Relaxed structures from a DFT study of MeNH2 adsorbed on Si(111), with one H on each top Si atom

They can include metastable forms and reference structures, such as a clean host or a free molecule. Learned potentials proposed many of the starting structures, and made any amorphous part.

A slab (CH23NSi54), relaxed in r2SCAN+rVV10 with the first 27 atoms held:
79
Lattice="11.531 0 0 -5.7655 9.9862 0 0 0 27" pbc="T T F"
H 1.922 1.11 5
H 5.766 1.11 5
H 9.609 1.11 5
H 0 4.438 5
H 3.844 4.438 5
H 7.687 4.438 5
H -1.922 7.767 5
H 1.922 7.767 5
H 5.766 7.767 5
Si 1.922 1.11 6.496
Si 5.766 1.11 6.496
Si 9.609 1.11 6.496
Si 0 4.438 6.496
Si 3.844 4.438 6.496
Si 7.687 4.438 6.496
Si -1.922 7.767 6.496
Si 1.922 7.767 6.496
Si 5.766 7.767 6.496
Si 0 0 7.28
Si 3.844 0 7.28
Si 7.687 0 7.28
Si -1.922 3.329 7.28
Si 1.922 3.329 7.28
Si 5.766 3.329 7.28
Si -3.844 6.657 7.28
Si 0 6.657 7.28
Si 3.844 6.657 7.28
Si 7.691 0 9.629
Si 11.528 0 9.63
Si -1.921 3.329 9.629
Si 1.921 3.335 9.631
Si 5.768 3.332 9.629
Si 0.006 6.652 9.631
Si 3.843 6.656 9.637
Si 7.686 6.654 9.63
Si -1.923 9.984 9.615
Si 0.002 2.22 10.416
Si 3.844 2.214 10.392
Si 7.689 2.219 10.416
Si -1.92 5.548 10.416
Si 1.927 5.549 10.448
Si 5.765 5.548 10.432
Si -3.842 8.877 10.4
Si -0.003 8.877 10.392
Si 3.845 8.874 10.431
Si 3.846 2.217 12.73
Si -3.841 8.877 12.744
Si 0 8.878 12.731
Si 0.004 2.22 12.767
Si 7.687 2.218 12.768
Si -1.919 5.549 12.768
Si 5.764 5.547 12.791
Si 1.93 5.551 12.817
Si 3.844 8.874 12.79
Si 1.932 1.108 13.51
Si 5.759 1.105 13.507
Si 9.612 1.113 13.531
Si -0.002 4.435 13.54
Si 3.853 4.412 13.544
Si 7.693 4.437 13.532
Si -1.917 7.774 13.511
Si 1.905 7.785 13.542
Si 5.781 7.774 13.535
H 1.946 1.106 15.007
H 5.745 1.097 15.003
H 9.612 1.122 15.029
H 3.884 4.251 15.024
H -0.025 4.421 15.037
H 7.701 4.432 15.029
H -1.911 7.787 15.008
H 5.877 7.832 15.025
H 1.784 7.892 15.023
N 3.776 6.61 16.207
H 4.676 6.201 16.428
H 3.861 7.602 16.399
H 2.653 4.953 16.811
H 1.771 6.473 16.788
C 2.73 6.017 17.038
H 2.887 6.124 18.119

A slab (CH23NSi54), relaxed in r2SCAN+rVV10 with the first 27 atoms held:
79
Lattice="11.531 0 0 -5.7655 9.9862 0 0 0 27" pbc="T T F"
H 1.922 1.11 5
H 5.766 1.11 5
H 9.609 1.11 5
H 0 4.438 5
H 3.844 4.438 5
H 7.687 4.438 5
H -1.922 7.767 5
H 1.922 7.767 5
H 5.766 7.767 5
Si 1.922 1.11 6.496
Si 5.766 1.11 6.496
Si 9.609 1.11 6.496
Si 0 4.438 6.496
Si 3.844 4.438 6.496
Si 7.687 4.438 6.496
Si -1.922 7.767 6.496
Si 1.922 7.767 6.496
Si 5.766 7.767 6.496
Si 0 0 7.28
Si 3.844 0 7.28
Si 7.687 0 7.28
Si -1.922 3.329 7.28
Si 1.922 3.329 7.28
Si 5.766 3.329 7.28
Si -3.844 6.657 7.28
Si 0 6.657 7.28
Si 3.844 6.657 7.28
Si 0 0 9.627
Si 3.844 0 9.628
Si 7.687 0.009 9.633
Si 1.922 3.329 9.627
Si 5.774 3.324 9.633
Si 9.602 3.325 9.633
Si -3.843 6.657 9.627
Si 0.001 6.657 9.627
Si 3.841 6.656 9.625
Si 0 2.22 10.41
Si 3.845 2.22 10.41
Si -1.92 5.546 10.41
Si 1.921 5.547 10.417
Si 5.764 5.547 10.404
Si -3.843 8.876 10.414
Si 0.002 8.876 10.41
Si 3.842 8.874 10.405
Si 7.689 2.219 10.461
Si 0.001 2.216 12.759
Si 3.844 2.218 12.759
Si 7.691 2.22 12.838
Si -1.923 5.549 12.758
Si 1.921 5.546 12.77
Si 5.765 5.549 12.75
Si -3.843 8.876 12.766
Si 0 8.876 12.759
Si 3.846 8.874 12.75
Si 1.923 1.111 13.522
Si 5.752 1.1 13.541
Si 9.628 1.094 13.539
Si -0.004 4.435 13.525
Si 3.848 4.437 13.521
Si 7.684 4.46 13.538
Si -1.919 7.765 13.522
Si 1.924 7.769 13.521
Si 5.763 7.764 13.518
H 9.713 1.026 15.026
H 1.923 1.115 15.019
H 5.673 1.054 15.032
H -0.008 4.432 15.022
H 3.858 4.435 15.018
H 7.668 4.57 15.025
H -1.915 7.762 15.019
H 1.928 7.778 15.018
H 5.757 7.76 15.015
N 7.749 2.261 16.481
H 7.673 1.283 16.734
H 6.864 2.691 16.724
H 9.785 2.42 16.931
H 8.91 3.944 16.92
C 8.843 2.894 17.213
H 8.755 2.852 18.306

A slab (CH23NSi54), relaxed in r2SCAN+rVV10 with the first 27 atoms held:
79
Lattice="11.531 0 0 -5.7655 9.9862 0 0 0 27" pbc="T T F"
H 1.922 1.11 5
H 5.766 1.11 5
H 9.609 1.11 5
H 0 4.438 5
H 3.844 4.438 5
H 7.687 4.438 5
H -1.922 7.767 5
H 1.922 7.767 5
H 5.766 7.767 5
Si 1.922 1.11 6.496
Si 5.766 1.11 6.496
Si 9.609 1.11 6.496
Si 0 4.438 6.496
Si 3.844 4.438 6.496
Si 7.687 4.438 6.496
Si -1.922 7.767 6.496
Si 1.922 7.767 6.496
Si 5.766 7.767 6.496
Si 0 0 7.28
Si 3.844 0 7.28
Si 7.687 0 7.28
Si -1.922 3.329 7.28
Si 1.922 3.329 7.28
Si 5.766 3.329 7.28
Si -3.844 6.657 7.28
Si 0 6.657 7.28
Si 3.844 6.657 7.28
Si 3.845 0.003 9.625
Si -1.921 3.329 9.628
Si 1.923 3.328 9.627
Si 5.766 3.328 9.627
Si -3.843 6.657 9.627
Si 0.001 6.657 9.627
Si 3.844 6.665 9.633
Si 1.931 9.982 9.633
Si 5.758 9.982 9.633
Si 0.002 2.217 10.41
Si 3.845 2.22 10.416
Si 7.688 2.217 10.41
Si -1.921 5.547 10.415
Si 1.924 5.547 10.41
Si 5.765 5.547 10.41
Si -3.842 8.879 10.404
Si 0.001 8.879 10.405
Si 3.845 8.875 10.461
Si -3.84 8.876 12.75
Si 0.001 2.219 12.758
Si 3.846 2.221 12.77
Si 7.69 2.219 12.759
Si -1.92 5.547 12.766
Si 1.921 5.548 12.758
Si 5.769 5.548 12.758
Si 0 8.876 12.751
Si 3.846 8.872 12.838
Si 1.922 1.106 13.52
Si 5.77 1.106 13.521
Si 9.611 1.125 13.541
Si 0.004 4.436 13.522
Si 3.846 4.443 13.525
Si 7.688 4.436 13.523
Si -1.919 7.77 13.518
Si 1.903 7.758 13.539
Si 5.79 7.758 13.538
H 1.916 1.099 15.017
H 5.776 1.099 15.018
H 9.613 1.218 15.032
H 0.008 4.434 15.019
H 3.846 4.448 15.022
H 7.684 4.434 15.019
H 1.802 7.717 15.026
H 5.894 7.717 15.025
H -1.92 7.778 15.015
N 3.854 8.802 16.472
H 4.676 9.35 16.698
H 3.053 9.366 16.73
H 2.964 6.971 16.949
H 4.72 6.95 16.911
C 3.855 7.543 17.213
H 3.88 7.649 18.305

A slab (CH23NSi54), relaxed in r2SCAN+rVV10 with the first 27 atoms held:
79
Lattice="11.531 0 0 -5.7655 9.9862 0 0 0 27" pbc="T T F"
H 1.922 1.11 5
H 5.766 1.11 5
H 9.609 1.11 5
H 0 4.438 5
H 3.844 4.438 5
H 7.687 4.438 5
H -1.922 7.767 5
H 1.922 7.767 5
H 5.766 7.767 5
Si 1.922 1.11 6.496
Si 5.766 1.11 6.496
Si 9.609 1.11 6.496
Si 0 4.438 6.496
Si 3.844 4.438 6.496
Si 7.687 4.438 6.496
Si -1.922 7.767 6.496
Si 1.922 7.767 6.496
Si 5.766 7.767 6.496
Si 0 0 7.28
Si 3.844 0 7.28
Si 7.687 0 7.28
Si -1.922 3.329 7.28
Si 1.922 3.329 7.28
Si 5.766 3.329 7.28
Si -3.844 6.657 7.28
Si 0 6.657 7.28
Si 3.844 6.657 7.28
Si 0 -0.001 9.629
Si 3.842 0.003 9.63
Si 7.689 0.003 9.63
Si 1.924 3.326 9.629
Si 5.766 3.33 9.637
Si 9.607 3.326 9.629
Si 0 6.66 9.615
Si 3.851 6.655 9.631
Si 7.681 6.655 9.631
Si 0.001 2.218 10.415
Si 3.846 2.22 10.431
Si 7.686 2.22 10.431
Si 5.766 5.543 10.448
Si -1.918 5.55 10.393
Si 1.919 5.55 10.393
Si -3.843 8.875 10.415
Si 0.001 8.875 10.401
Si 3.845 8.875 10.416
Si -1.919 5.547 12.731
Si 1.921 5.547 12.732
Si 0.001 8.874 12.745
Si 0.001 2.22 12.767
Si 3.846 2.221 12.79
Si 7.688 2.221 12.791
Si 5.767 5.539 12.816
Si -3.842 8.873 12.767
Si 3.845 8.873 12.768
Si 1.921 1.105 13.531
Si 5.767 1.093 13.535
Si 9.614 1.105 13.531
Si 0.001 4.446 13.507
Si 3.82 4.444 13.543
Si 7.714 4.444 13.543
Si -1.915 7.759 13.511
Si 1.918 7.76 13.511
Si 5.767 7.77 13.54
H 5.767 0.982 15.025
H 1.913 1.101 15.029
H 9.622 1.101 15.029
H 0.002 4.462 15.004
H 3.669 4.496 15.023
H 7.866 4.496 15.024
H -1.907 7.748 15.008
H 1.91 7.748 15.008
H 5.768 7.796 15.036
N 5.768 3.414 16.213
H 4.955 2.843 16.416
H 6.579 2.842 16.418
H 4.889 5.219 16.799
H 6.647 5.219 16.801
C 5.767 4.619 17.04
H 5.766 4.433 18.121
